Relaxed structures from a DFT study of CoCp(CO)2 adsorbed on hydroxylated rutile SnO2(110), with 4.7 terminal OH and 4.7 bridging OH per nm²

They can include metastable forms and reference structures, such as a clean host or a free molecule. Learned potentials proposed many of the starting structures, and made any amorphous part.

A slab (C7CoH29O110Sn48), relaxed in r2SCAN+rVV10 with the first 90 atoms held:
195
Lattice="11.7086 0 0 4.0184 10.9974 0 0 0 36" pbc="T T F"
H 0.828 0.143 5.003
H 3.453 1.976 5.006
H 6.062 3.806 5
H 8.692 5.643 5.003
H 11.317 7.475 5.007
H 13.927 9.304 5.001
O 2.922 1.295 5.444
O 5.537 3.125 5.444
O 8.164 4.962 5.444
O 10.786 6.794 5.445
O 13.402 8.622 5.445
O 4.319 10.459 5.444
H 6.565 1.755 5.693
H 9.187 3.588 5.692
H 11.807 5.422 5.694
H 2.718 7.256 5.695
H 5.341 9.089 5.694
H 7.963 10.921 5.693
O 7.095 1.01 6.107
O 9.716 2.843 6.107
O 12.337 4.676 6.109
O 3.249 6.51 6.108
O 5.871 8.343 6.108
O 8.492 10.176 6.108
O 9.669 0.12 7.24
O 12.29 1.953 7.241
O 3.202 3.786 7.242
O 5.824 5.619 7.24
O 8.445 7.452 7.241
O 11.066 9.284 7.242
Sn 2.659 1.777 7.392
Sn 5.279 3.61 7.392
Sn 7.901 5.443 7.391
Sn 10.522 7.275 7.392
Sn 13.143 9.109 7.392
Sn 4.056 10.942 7.392
Sn 8.5 1.793 7.465
Sn 11.122 3.626 7.466
Sn 2.034 5.459 7.466
Sn 4.655 7.292 7.465
Sn 7.277 9.125 7.465
Sn 9.898 10.958 7.466
O 4.719 1.633 7.638
O 7.339 3.466 7.635
O 9.961 5.299 7.638
O 12.582 7.132 7.638
O 3.494 8.965 7.635
O 6.116 10.798 7.637
O 7.262 0.776 8.745
O 9.883 2.609 8.745
O 12.504 4.442 8.746
O 3.417 6.274 8.745
O 6.038 8.107 8.745
O 8.659 9.94 8.746
O 11.658 0.071 9.449
O 2.571 1.904 9.449
O 5.192 3.738 9.449
O 7.813 5.571 9.449
O 10.434 7.403 9.45
O 13.056 9.236 9.45
Sn 1.314 0.911 10.747
O 5.114 1.058 10.712
Sn 3.936 2.744 10.747
O 7.735 2.891 10.712
Sn 6.556 4.577 10.747
O 10.356 4.724 10.713
Sn 9.178 6.41 10.747
O 12.977 6.557 10.713
Sn 11.799 8.243 10.747
O 3.89 8.39 10.713
Sn 14.42 10.076 10.748
O 6.511 10.223 10.714
Sn 7.173 0.904 10.802
Sn 9.794 2.737 10.802
Sn 12.415 4.57 10.802
Sn 3.328 6.403 10.802
Sn 5.949 8.236 10.802
Sn 8.57 10.069 10.803
O 9.226 0.759 10.857
O 11.847 2.592 10.857
O 2.76 4.425 10.857
O 5.381 6.258 10.858
O 8.002 8.091 10.858
O 10.623 9.924 10.857
O 2.657 1.782 12.054
O 5.278 3.615 12.054
O 7.899 5.448 12.054
O 10.52 7.28 12.055
O 13.141 9.114 12.055
O 4.054 10.947 12.054
O 7.122 0.977 12.85
O 9.742 2.809 12.848
O 12.364 4.642 12.847
O 3.278 6.477 12.848
O 5.897 8.308 12.848
O 8.52 10.142 12.849
O 9.642 0.166 14.041
O 12.261 1.998 14.046
O 3.176 3.832 14.045
O 5.795 5.664 14.042
O 8.415 7.496 14.044
O 11.039 9.332 14.044
Sn 11.694 0.02 14.101
Sn 2.606 1.854 14.1
Sn 5.228 3.686 14.101
Sn 7.848 5.518 14.099
Sn 10.469 7.353 14.096
Sn 13.092 9.186 14.099
Sn 5.845 0.015 14.158
O 4.666 1.7 14.192
Sn 8.465 1.845 14.156
O 7.286 3.531 14.193
Sn 11.085 3.68 14.155
O 9.907 5.365 14.188
Sn 13.708 5.514 14.153
O 12.529 7.199 14.192
Sn 4.621 7.346 14.157
O 3.442 9.031 14.191
Sn 7.24 9.178 14.154
O 6.062 10.865 14.192
O 12.457 4.514 15.447
O 8.607 10.014 15.449
O 7.211 0.854 15.462
O 9.828 2.682 15.454
O 3.365 6.351 15.455
O 5.984 8.185 15.456
O 10.377 7.485 16.147
O 11.602 0.146 16.159
O 2.518 1.981 16.156
O 5.143 3.814 16.16
O 7.753 5.641 16.156
O 13.006 9.321 16.153
O 10.304 4.793 17.227
O 5.057 1.119 17.259
O 7.687 2.954 17.299
O 12.924 6.619 17.257
O 3.838 8.455 17.28
O 6.46 10.288 17.264
Sn 1.279 0.962 17.434
Sn 3.901 2.795 17.434
Sn 6.521 4.628 17.447
Sn 9.141 6.46 17.423
Sn 11.765 8.292 17.419
Sn 14.385 10.13 17.445
Sn 7.121 0.976 17.525
Sn 9.746 2.817 17.511
Sn 12.362 4.645 17.501
Sn 3.275 6.478 17.514
Sn 5.897 8.309 17.516
Sn 8.517 10.141 17.502
O 11.824 2.636 17.649
O 9.2 0.81 17.687
O 2.728 4.467 17.668
O 5.353 6.302 17.671
O 7.975 8.134 17.655
O 10.593 9.961 17.667
O 2.686 1.745 18.796
O 5.304 3.572 18.799
O 7.93 5.418 18.794
O 10.552 7.233 18.778
O 13.157 9.079 18.782
O 4.085 10.914 18.801
H 3.215 1.002 19.208
H 5.83 2.818 19.208
H 8.465 4.681 19.217
H 11.084 6.469 19.168
H 13.672 8.346 19.229
H 4.623 10.171 19.213
O 9.572 3.393 19.442
O 6.788 1.414 19.471
O 12.053 5.116 19.452
O 3.001 6.943 19.46
O 5.672 8.831 19.458
O 8.271 10.6 19.464
H 6.18 0.752 19.834
H 11.439 4.457 19.816
H 2.499 6.243 19.899
H 7.696 9.938 19.879
H 9.308 2.676 20.034
H 5.172 8.174 19.963
H 10.497 9.215 20.459
H 11.827 7.028 21.303
O 9.549 1.233 21.387
C 10.885 9.039 21.45
C 9.227 0.161 21.668
C 11.576 7.898 21.891
O 3.812 8.695 22.005
C 14.42 9.032 22.054
Co 12.797 9.581 22.142
H 10.377 10.938 22.521
C 10.821 9.955 22.554
C 11.922 8.094 23.279
C 11.422 9.348 23.696
H 12.471 7.395 23.889
H 11.516 9.784 24.677

A slab (C7CoH29O110Sn48), relaxed in r2SCAN+rVV10 with the first 90 atoms held:
195
Lattice="11.7086 0 0 4.0184 10.9974 0 0 0 36" pbc="T T F"
H 0.828 0.143 5.003
H 3.453 1.976 5.006
H 6.062 3.806 5
H 8.692 5.643 5.003
H 11.317 7.475 5.007
H 13.927 9.304 5.001
O 2.922 1.295 5.444
O 5.537 3.125 5.444
O 8.164 4.962 5.444
O 10.786 6.794 5.445
O 13.402 8.622 5.445
O 4.319 10.459 5.444
H 6.565 1.755 5.693
H 9.187 3.588 5.692
H 11.807 5.422 5.694
H 2.718 7.256 5.695
H 5.341 9.089 5.694
H 7.963 10.921 5.693
O 7.095 1.01 6.107
O 9.716 2.843 6.107
O 12.337 4.676 6.109
O 3.249 6.51 6.108
O 5.871 8.343 6.108
O 8.492 10.176 6.108
O 9.669 0.12 7.24
O 12.29 1.953 7.241
O 3.202 3.786 7.242
O 5.824 5.619 7.24
O 8.445 7.452 7.241
O 11.066 9.284 7.242
Sn 2.659 1.777 7.392
Sn 5.279 3.61 7.392
Sn 7.901 5.443 7.391
Sn 10.522 7.275 7.392
Sn 13.143 9.109 7.392
Sn 4.056 10.942 7.392
Sn 8.5 1.793 7.465
Sn 11.122 3.626 7.466
Sn 2.034 5.459 7.466
Sn 4.655 7.292 7.465
Sn 7.277 9.125 7.465
Sn 9.898 10.958 7.466
O 4.719 1.633 7.638
O 7.339 3.466 7.635
O 9.961 5.299 7.638
O 12.582 7.132 7.638
O 3.494 8.965 7.635
O 6.116 10.798 7.637
O 7.262 0.776 8.745
O 9.883 2.609 8.745
O 12.504 4.442 8.746
O 3.417 6.274 8.745
O 6.038 8.107 8.745
O 8.659 9.94 8.746
O 11.658 0.071 9.449
O 2.571 1.904 9.449
O 5.192 3.738 9.449
O 7.813 5.571 9.449
O 10.434 7.403 9.45
O 13.056 9.236 9.45
Sn 1.314 0.911 10.747
O 5.114 1.058 10.712
Sn 3.936 2.744 10.747
O 7.735 2.891 10.712
Sn 6.556 4.577 10.747
O 10.356 4.724 10.713
Sn 9.178 6.41 10.747
O 12.977 6.557 10.713
Sn 11.799 8.243 10.747
O 3.89 8.39 10.713
Sn 14.42 10.076 10.748
O 6.511 10.223 10.714
Sn 7.173 0.904 10.802
Sn 9.794 2.737 10.802
Sn 12.415 4.57 10.802
Sn 3.328 6.403 10.802
Sn 5.949 8.236 10.802
Sn 8.57 10.069 10.803
O 9.226 0.759 10.857
O 11.847 2.592 10.857
O 2.76 4.425 10.857
O 5.381 6.258 10.858
O 8.002 8.091 10.858
O 10.623 9.924 10.857
O 2.657 1.782 12.054
O 5.278 3.615 12.054
O 7.899 5.448 12.054
O 10.52 7.28 12.055
O 13.141 9.114 12.055
O 4.054 10.947 12.054
O 7.122 0.977 12.85
O 9.743 2.809 12.848
O 12.365 4.643 12.847
O 3.278 6.477 12.849
O 5.897 8.308 12.848
O 8.52 10.142 12.849
O 9.642 0.166 14.042
O 12.261 1.998 14.046
O 3.176 3.832 14.046
O 5.795 5.664 14.043
O 8.415 7.496 14.044
O 11.039 9.332 14.044
Sn 11.694 0.02 14.101
Sn 2.606 1.854 14.1
Sn 5.228 3.686 14.101
Sn 7.848 5.518 14.099
Sn 10.469 7.353 14.096
Sn 13.092 9.186 14.099
Sn 5.845 0.015 14.157
O 4.666 1.7 14.191
Sn 8.465 1.846 14.156
O 7.287 3.531 14.193
Sn 11.085 3.68 14.155
O 9.907 5.365 14.188
Sn 13.709 5.514 14.154
O 12.529 7.199 14.192
Sn 4.62 7.346 14.157
O 3.443 9.031 14.191
Sn 7.24 9.178 14.154
O 6.063 10.865 14.191
O 12.456 4.515 15.448
O 8.608 10.014 15.449
O 7.211 0.855 15.461
O 9.828 2.682 15.454
O 3.365 6.352 15.456
O 5.984 8.185 15.456
O 10.378 7.483 16.147
O 11.604 0.146 16.159
O 2.519 1.981 16.156
O 5.143 3.813 16.16
O 7.754 5.64 16.156
O 13.007 9.319 16.153
O 10.305 4.793 17.231
O 5.058 1.119 17.258
O 7.687 2.954 17.299
O 12.925 6.619 17.26
O 3.839 8.455 17.281
O 6.461 10.288 17.264
Sn 1.28 0.962 17.435
Sn 3.901 2.795 17.435
Sn 6.521 4.628 17.447
Sn 9.141 6.459 17.424
Sn 11.765 8.291 17.419
Sn 14.386 10.13 17.443
Sn 7.122 0.976 17.523
Sn 9.747 2.816 17.512
Sn 12.363 4.644 17.503
Sn 3.276 6.478 17.515
Sn 5.898 8.309 17.516
Sn 8.518 10.141 17.502
O 11.825 2.635 17.649
O 9.2 0.81 17.684
O 2.729 4.467 17.668
O 5.354 6.302 17.67
O 7.976 8.133 17.654
O 10.594 9.961 17.664
O 2.687 1.744 18.797
O 5.305 3.571 18.799
O 7.93 5.418 18.795
O 10.551 7.234 18.779
O 13.155 9.084 18.781
O 4.086 10.912 18.8
H 3.216 1.002 19.21
H 5.831 2.818 19.209
H 8.463 4.68 19.218
H 11.082 6.47 19.168
H 13.668 8.356 19.236
H 4.625 10.169 19.211
O 9.57 3.385 19.444
O 6.788 1.409 19.471
O 12.055 5.114 19.454
O 3.004 6.944 19.462
O 5.676 8.832 19.458
O 8.278 10.599 19.464
H 6.173 0.75 19.827
H 11.443 4.453 19.819
H 2.504 6.244 19.903
H 7.707 9.936 19.88
H 9.303 2.662 20.027
H 5.185 8.172 19.968
H 10.579 9.192 20.537
O 9.64 1.107 21.284
H 11.903 6.958 21.26
C 10.997 8.976 21.508
C 9.343 0.043 21.612
C 11.686 7.812 21.884
O 3.955 8.593 22.059
C 14.563 8.933 22.087
Co 12.937 9.474 22.149
C 10.98 9.855 22.645
H 10.544 10.843 22.66
C 12.087 7.961 23.261
C 11.613 9.207 23.742
H 12.651 7.237 23.828
H 11.746 9.606 24.733

A slab (C7CoH29O110Sn48), relaxed in r2SCAN+rVV10 with the first 90 atoms held:
195
Lattice="11.7086 0 0 4.0184 10.9974 0 0 0 36" pbc="T T F"
H 0.828 0.143 5.003
H 3.453 1.976 5.006
H 6.062 3.806 5
H 8.692 5.643 5.003
H 11.317 7.475 5.007
H 13.927 9.304 5.001
O 2.922 1.295 5.444
O 5.537 3.125 5.444
O 8.164 4.962 5.444
O 10.786 6.794 5.445
O 13.402 8.622 5.445
O 4.319 10.459 5.444
H 6.565 1.755 5.693
H 9.187 3.588 5.692
H 11.807 5.422 5.694
H 2.718 7.256 5.695
H 5.341 9.089 5.694
H 7.963 10.921 5.693
O 7.095 1.01 6.107
O 9.716 2.843 6.107
O 12.337 4.676 6.109
O 3.249 6.51 6.108
O 5.871 8.343 6.108
O 8.492 10.176 6.108
O 9.669 0.12 7.24
O 12.29 1.953 7.241
O 3.202 3.786 7.242
O 5.824 5.619 7.24
O 8.445 7.452 7.241
O 11.066 9.284 7.242
Sn 2.659 1.777 7.392
Sn 5.279 3.61 7.392
Sn 7.901 5.443 7.391
Sn 10.522 7.275 7.392
Sn 13.143 9.109 7.392
Sn 4.056 10.942 7.392
Sn 8.5 1.793 7.465
Sn 11.122 3.626 7.466
Sn 2.034 5.459 7.466
Sn 4.655 7.292 7.465
Sn 7.277 9.125 7.465
Sn 9.898 10.958 7.466
O 4.719 1.633 7.638
O 7.339 3.466 7.635
O 9.961 5.299 7.638
O 12.582 7.132 7.638
O 3.494 8.965 7.635
O 6.116 10.798 7.637
O 7.262 0.776 8.745
O 9.883 2.609 8.745
O 12.504 4.442 8.746
O 3.417 6.274 8.745
O 6.038 8.107 8.745
O 8.659 9.94 8.746
O 11.658 0.071 9.449
O 2.571 1.904 9.449
O 5.192 3.738 9.449
O 7.813 5.571 9.449
O 10.434 7.403 9.45
O 13.056 9.236 9.45
Sn 1.314 0.911 10.747
O 5.114 1.058 10.712
Sn 3.936 2.744 10.747
O 7.735 2.891 10.712
Sn 6.556 4.577 10.747
O 10.356 4.724 10.713
Sn 9.178 6.41 10.747
O 12.977 6.557 10.713
Sn 11.799 8.243 10.747
O 3.89 8.39 10.713
Sn 14.42 10.076 10.748
O 6.511 10.223 10.714
Sn 7.173 0.904 10.802
Sn 9.794 2.737 10.802
Sn 12.415 4.57 10.802
Sn 3.328 6.403 10.802
Sn 5.949 8.236 10.802
Sn 8.57 10.069 10.803
O 9.226 0.759 10.857
O 11.847 2.592 10.857
O 2.76 4.425 10.857
O 5.381 6.258 10.858
O 8.002 8.091 10.858
O 10.623 9.924 10.857
O 2.657 1.782 12.054
O 5.278 3.615 12.054
O 7.899 5.448 12.054
O 10.52 7.28 12.055
O 13.141 9.114 12.055
O 4.054 10.947 12.054
O 7.123 0.977 12.849
O 9.743 2.808 12.848
O 12.366 4.642 12.848
O 3.277 6.475 12.85
O 5.898 8.308 12.849
O 8.52 10.141 12.848
O 9.64 0.165 14.043
O 12.261 1.997 14.044
O 3.176 3.832 14.044
O 5.797 5.664 14.042
O 8.417 7.497 14.046
O 11.04 9.33 14.046
Sn 11.693 0.019 14.1
Sn 2.606 1.854 14.095
Sn 5.229 3.687 14.098
Sn 7.849 5.519 14.1
Sn 10.47 7.352 14.1
Sn 13.092 9.184 14.102
Sn 5.845 0.015 14.154
O 4.666 1.7 14.191
Sn 8.466 1.846 14.157
O 7.288 3.532 14.191
Sn 11.086 3.679 14.153
O 9.908 5.365 14.192
Sn 13.709 5.513 14.157
O 12.53 7.198 14.192
Sn 4.62 7.344 14.156
O 3.442 9.03 14.193
Sn 7.24 9.178 14.156
O 6.062 10.864 14.188
O 12.453 4.514 15.449
O 8.611 10.014 15.449
O 7.21 0.853 15.457
O 9.829 2.686 15.455
O 3.366 6.353 15.461
O 5.983 8.181 15.454
O 2.515 1.983 16.147
O 11.599 0.141 16.156
O 5.144 3.819 16.153
O 7.759 5.644 16.158
O 10.383 7.479 16.157
O 13.007 9.311 16.161
O 6.46 10.29 17.234
O 5.062 1.119 17.262
O 7.685 2.955 17.282
O 10.307 4.788 17.263
O 12.922 6.617 17.258
O 3.842 8.452 17.299
Sn 1.278 0.959 17.424
Sn 3.902 2.792 17.419
Sn 6.524 4.63 17.443
Sn 9.145 6.459 17.435
Sn 11.765 8.292 17.435
Sn 14.385 10.125 17.447
Sn 7.122 0.978 17.516
Sn 9.744 2.809 17.515
Sn 12.364 4.641 17.502
Sn 3.277 6.474 17.523
Sn 5.902 8.313 17.512
Sn 8.518 10.141 17.503
O 7.981 8.133 17.649
O 9.2 0.802 17.671
O 11.822 2.633 17.654
O 2.731 4.461 17.663
O 5.355 6.307 17.683
O 10.593 9.964 17.669
O 2.688 1.735 18.78
O 5.291 3.586 18.782
O 7.933 5.411 18.799
O 10.551 7.241 18.797
O 13.169 9.069 18.8
O 4.086 10.915 18.796
H 3.218 0.971 19.169
H 5.803 2.859 19.24
H 8.472 4.668 19.21
H 11.08 6.5 19.21
H 13.695 8.316 19.209
H 4.618 10.177 19.219
O 5.724 8.877 19.447
O 6.852 1.443 19.463
O 9.524 3.334 19.457
O 12.122 5.098 19.464
O 2.945 6.907 19.471
O 8.211 10.608 19.455
H 2.331 6.248 19.829
H 7.599 9.947 19.82
H 6.353 0.743 19.905
H 11.546 4.436 19.877
H 9.039 2.672 19.97
H 5.45 8.152 20.023
H 2.73 3.644 20.591
O 5.791 6.546 21.249
H 4.076 1.405 21.257
C 3.167 3.417 21.551
C 5.514 5.483 21.597
C 3.868 2.251 21.897
O 7.853 3.066 22.065
C 6.749 3.396 22.094
Co 5.117 3.917 22.16
C 3.167 4.281 22.701
H 2.727 5.266 22.739
C 4.298 2.385 23.266
H 4.878 1.657 23.811
C 3.827 3.622 23.774
H 3.977 4.008 24.769

A slab (C7CoH29O110Sn48), relaxed in r2SCAN+rVV10 with the first 90 atoms held:
195
Lattice="11.7086 0 0 4.0184 10.9974 0 0 0 36" pbc="T T F"
H 0.828 0.143 5.003
H 3.453 1.976 5.006
H 6.062 3.806 5
H 8.692 5.643 5.003
H 11.317 7.475 5.007
H 13.927 9.304 5.001
O 2.922 1.295 5.444
O 5.537 3.125 5.444
O 8.164 4.962 5.444
O 10.786 6.794 5.445
O 13.402 8.622 5.445
O 4.319 10.459 5.444
H 6.565 1.755 5.693
H 9.187 3.588 5.692
H 11.807 5.422 5.694
H 2.718 7.256 5.695
H 5.341 9.089 5.694
H 7.963 10.921 5.693
O 7.095 1.01 6.107
O 9.716 2.843 6.107
O 12.337 4.676 6.109
O 3.249 6.51 6.108
O 5.871 8.343 6.108
O 8.492 10.176 6.108
O 9.669 0.12 7.24
O 12.29 1.953 7.241
O 3.202 3.786 7.242
O 5.824 5.619 7.24
O 8.445 7.452 7.241
O 11.066 9.284 7.242
Sn 2.659 1.777 7.392
Sn 5.279 3.61 7.392
Sn 7.901 5.443 7.391
Sn 10.522 7.275 7.392
Sn 13.143 9.109 7.392
Sn 4.056 10.942 7.392
Sn 8.5 1.793 7.465
Sn 11.122 3.626 7.466
Sn 2.034 5.459 7.466
Sn 4.655 7.292 7.465
Sn 7.277 9.125 7.465
Sn 9.898 10.958 7.466
O 4.719 1.633 7.638
O 7.339 3.466 7.635
O 9.961 5.299 7.638
O 12.582 7.132 7.638
O 3.494 8.965 7.635
O 6.116 10.798 7.637
O 7.262 0.776 8.745
O 9.883 2.609 8.745
O 12.504 4.442 8.746
O 3.417 6.274 8.745
O 6.038 8.107 8.745
O 8.659 9.94 8.746
O 11.658 0.071 9.449
O 2.571 1.904 9.449
O 5.192 3.738 9.449
O 7.813 5.571 9.449
O 10.434 7.403 9.45
O 13.056 9.236 9.45
Sn 1.314 0.911 10.747
O 5.114 1.058 10.712
Sn 3.936 2.744 10.747
O 7.735 2.891 10.712
Sn 6.556 4.577 10.747
O 10.356 4.724 10.713
Sn 9.178 6.41 10.747
O 12.977 6.557 10.713
Sn 11.799 8.243 10.747
O 3.89 8.39 10.713
Sn 14.42 10.076 10.748
O 6.511 10.223 10.714
Sn 7.173 0.904 10.802
Sn 9.794 2.737 10.802
Sn 12.415 4.57 10.802
Sn 3.328 6.403 10.802
Sn 5.949 8.236 10.802
Sn 8.57 10.069 10.803
O 9.226 0.759 10.857
O 11.847 2.592 10.857
O 2.76 4.425 10.857
O 5.381 6.258 10.858
O 8.002 8.091 10.858
O 10.623 9.924 10.857
O 2.657 1.782 12.054
O 5.278 3.615 12.054
O 7.899 5.448 12.054
O 10.52 7.28 12.055
O 13.141 9.114 12.055
O 4.054 10.947 12.054
O 7.123 0.976 12.848
O 9.745 2.809 12.848
O 12.367 4.641 12.849
O 3.278 6.474 12.849
O 5.898 8.307 12.848
O 8.52 10.141 12.848
O 9.642 0.165 14.042
O 12.262 1.997 14.045
O 3.177 3.831 14.047
O 5.797 5.663 14.045
O 8.417 7.496 14.045
O 11.039 9.33 14.044
Sn 11.695 0.019 14.099
Sn 2.607 1.853 14.098
Sn 5.229 3.686 14.101
Sn 7.849 5.518 14.101
Sn 10.47 7.351 14.1
Sn 13.092 9.184 14.099
Sn 5.845 0.013 14.154
O 4.667 1.699 14.19
Sn 8.467 1.846 14.153
O 7.288 3.531 14.191
Sn 11.087 3.679 14.155
O 9.908 5.364 14.19
Sn 13.709 5.513 14.158
O 12.53 7.198 14.19
Sn 4.621 7.344 14.157
O 3.443 9.03 14.192
Sn 7.241 9.177 14.154
O 6.063 10.864 14.19
O 8.608 10.015 15.448
O 7.213 0.853 15.454
O 9.829 2.681 15.455
O 12.453 4.513 15.451
O 3.367 6.352 15.458
O 5.986 8.182 15.454
O 11.603 0.146 16.155
O 2.52 1.98 16.154
O 5.147 3.812 16.159
O 7.761 5.641 16.159
O 10.382 7.477 16.154
O 13.005 9.315 16.154
O 5.06 1.121 17.26
O 7.686 2.952 17.29
O 10.305 4.786 17.257
O 12.924 6.618 17.252
O 3.844 8.453 17.28
O 6.462 10.286 17.254
Sn 1.283 0.959 17.428
Sn 3.902 2.795 17.434
Sn 6.523 4.629 17.443
Sn 9.147 6.459 17.436
Sn 11.766 8.289 17.432
Sn 14.389 10.122 17.434
Sn 7.12 0.975 17.509
Sn 9.746 2.813 17.513
Sn 12.365 4.642 17.508
Sn 3.275 6.476 17.52
Sn 5.902 8.308 17.513
Sn 8.52 10.139 17.503
O 9.201 0.802 17.689
O 11.821 2.63 17.659
O 2.734 4.464 17.655
O 5.355 6.302 17.675
O 7.979 8.132 17.654
O 10.596 9.964 17.651
O 2.686 1.739 18.794
O 5.307 3.573 18.798
O 7.93 5.416 18.797
O 10.548 7.248 18.793
O 13.164 9.082 18.786
O 4.088 10.909 18.793
H 3.221 0.991 19.198
H 5.833 2.827 19.211
H 8.465 4.677 19.215
H 11.081 6.517 19.226
H 13.694 8.346 19.22
H 4.615 10.16 19.208
O 6.827 1.407 19.466
O 9.523 3.332 19.461
O 12.115 5.12 19.451
O 2.98 6.943 19.461
O 5.689 8.84 19.454
O 8.264 10.621 19.455
H 6.222 0.747 19.838
H 11.568 4.453 19.891
H 2.408 6.278 19.875
H 7.714 9.945 19.879
H 9.057 2.655 19.969
H 5.273 8.149 19.988
H 9.3 0.495 20.236
C 9.553 0.433 21.282
H 11.751 0.74 21.322
O 12.323 7.467 21.66
C 10.835 0.546 21.855
C 13.032 8.34 21.905
O 4.685 7.949 22.229
C 3.76 8.635 22.24
Co 14.086 9.648 22.242
H 11.603 10.935 22.219
C 8.642 0.118 22.34
C 10.713 0.334 23.277
C 9.357 0.096 23.579
H 11.53 0.343 23.981
H 12.958 10.894 24.553

A slab (C7CoH29O110Sn48), relaxed in r2SCAN+rVV10 with the first 90 atoms held:
195
Lattice="11.7086 0 0 4.0184 10.9974 0 0 0 36" pbc="T T F"
H 0.828 0.143 5.003
H 3.453 1.976 5.006
H 6.062 3.806 5
H 8.692 5.643 5.003
H 11.317 7.475 5.007
H 13.927 9.304 5.001
O 2.922 1.295 5.444
O 5.537 3.125 5.444
O 8.164 4.962 5.444
O 10.786 6.794 5.445
O 13.402 8.622 5.445
O 4.319 10.459 5.444
H 6.565 1.755 5.693
H 9.187 3.588 5.692
H 11.807 5.422 5.694
H 2.718 7.256 5.695
H 5.341 9.089 5.694
H 7.963 10.921 5.693
O 7.095 1.01 6.107
O 9.716 2.843 6.107
O 12.337 4.676 6.109
O 3.249 6.51 6.108
O 5.871 8.343 6.108
O 8.492 10.176 6.108
O 9.669 0.12 7.24
O 12.29 1.953 7.241
O 3.202 3.786 7.242
O 5.824 5.619 7.24
O 8.445 7.452 7.241
O 11.066 9.284 7.242
Sn 2.659 1.777 7.392
Sn 5.279 3.61 7.392
Sn 7.901 5.443 7.391
Sn 10.522 7.275 7.392
Sn 13.143 9.109 7.392
Sn 4.056 10.942 7.392
Sn 8.5 1.793 7.465
Sn 11.122 3.626 7.466
Sn 2.034 5.459 7.466
Sn 4.655 7.292 7.465
Sn 7.277 9.125 7.465
Sn 9.898 10.958 7.466
O 4.719 1.633 7.638
O 7.339 3.466 7.635
O 9.961 5.299 7.638
O 12.582 7.132 7.638
O 3.494 8.965 7.635
O 6.116 10.798 7.637
O 7.262 0.776 8.745
O 9.883 2.609 8.745
O 12.504 4.442 8.746
O 3.417 6.274 8.745
O 6.038 8.107 8.745
O 8.659 9.94 8.746
O 11.658 0.071 9.449
O 2.571 1.904 9.449
O 5.192 3.738 9.449
O 7.813 5.571 9.449
O 10.434 7.403 9.45
O 13.056 9.236 9.45
Sn 1.314 0.911 10.747
O 5.114 1.058 10.712
Sn 3.936 2.744 10.747
O 7.735 2.891 10.712
Sn 6.556 4.577 10.747
O 10.356 4.724 10.713
Sn 9.178 6.41 10.747
O 12.977 6.557 10.713
Sn 11.799 8.243 10.747
O 3.89 8.39 10.713
Sn 14.42 10.076 10.748
O 6.511 10.223 10.714
Sn 7.173 0.904 10.802
Sn 9.794 2.737 10.802
Sn 12.415 4.57 10.802
Sn 3.328 6.403 10.802
Sn 5.949 8.236 10.802
Sn 8.57 10.069 10.803
O 9.226 0.759 10.857
O 11.847 2.592 10.857
O 2.76 4.425 10.857
O 5.381 6.258 10.858
O 8.002 8.091 10.858
O 10.623 9.924 10.857
O 2.657 1.782 12.054
O 5.278 3.615 12.054
O 7.899 5.448 12.054
O 10.52 7.28 12.055
O 13.141 9.114 12.055
O 4.054 10.947 12.054
O 7.125 0.976 12.855
O 9.751 2.807 12.861
O 12.376 4.625 12.861
O 3.29 6.463 12.863
O 5.909 8.29 12.867
O 8.518 10.132 12.861
Sn 5.844 0.008 14.141
Sn 11.696 0.008 14.101
O 9.643 0.161 14.092
Sn 2.605 1.838 14.084
Sn 8.474 1.845 14.144
O 12.255 1.993 14.104
Sn 5.237 3.677 14.094
O 3.181 3.821 14.122
Sn 7.86 5.516 14.09
O 5.803 5.657 14.114
Sn 10.48 7.344 14.099
O 8.422 7.499 14.105
Sn 13.098 9.178 14.102
O 11.044 9.328 14.098
O 4.67 1.696 14.233
O 7.292 3.529 14.239
Sn 11.084 3.678 14.167
O 9.912 5.362 14.203
Sn 13.714 5.508 14.153
O 12.54 7.196 14.23
Sn 4.626 7.342 14.164
O 3.443 9.022 14.228
Sn 7.239 9.174 14.17
O 6.06 10.853 14.204
O 7.206 0.87 15.462
O 9.797 2.698 15.502
O 12.425 4.561 15.476
O 3.367 6.357 15.49
O 5.958 8.212 15.509
O 8.599 10.046 15.484
O 11.624 0.083 16.197
O 2.522 1.892 16.158
O 5.184 3.775 16.214
O 7.813 5.623 16.177
O 10.426 7.435 16.188
O 13.034 9.287 16.206
O 10.294 4.779 17.336
O 5.109 1.145 17.412
Sn 3.869 2.755 17.376
Sn 6.574 4.636 17.415
O 6.485 10.293 17.377
Sn 1.269 0.945 17.463
Sn 7.159 0.921 17.478
O 7.657 2.908 17.527
Sn 12.35 4.639 17.51
Sn 3.348 6.37 17.531
Sn 9.16 6.469 17.471
O 13 6.625 17.491
Sn 11.783 8.272 17.454
O 3.816 8.383 17.52
Sn 8.537 10.132 17.523
Sn 14.402 10.102 17.482
Sn 9.761 2.795 17.555
O 2.695 4.392 17.58
Sn 5.913 8.315 17.561
O 9.205 0.788 17.746
O 11.833 2.621 17.684
O 5.415 6.299 17.718
O 7.995 8.136 17.716
O 10.609 9.948 17.666
O 2.703 1.756 18.84
O 5.149 3.782 18.856
O 7.92 5.414 18.852
O 10.562 7.248 18.852
O 13.108 9.149 18.885
O 4.088 10.91 18.864
H 3.235 1.013 19.231
H 11.086 6.494 19.244
H 8.443 4.69 19.286
H 4.638 10.177 19.267
H 13.58 8.479 19.401
O 9.644 3.31 19.534
O 12.084 5.048 19.503
O 5.718 8.826 19.535
O 8.412 10.636 19.523
O 6.839 0.925 19.652
H 2.295 5.876 19.744
O 3.223 6.162 19.652
H 6.012 0.391 19.795
H 11.415 4.417 19.827
H 6.658 1.829 20.021
H 5.223 8.145 20.003
H 7.958 9.933 20.008
H 9.353 2.576 20.086
C 5.293 3.875 20.18
H 1.761 3.38 20.656
O 6.185 3.273 20.755
Co 4.067 4.99 21.144
C 2.347 3.793 21.461
C 5.418 6.041 21.455
H 3.908 2.239 21.775
O 6.329 6.652 21.771
H 13.06 5.75 21.85
C 3.486 3.192 22.051
C 2.128 5.049 22.11
C 4.019 4.094 23.008
C 3.152 5.242 23.052
H 4.905 3.937 23.603
H 3.284 6.109 23.682
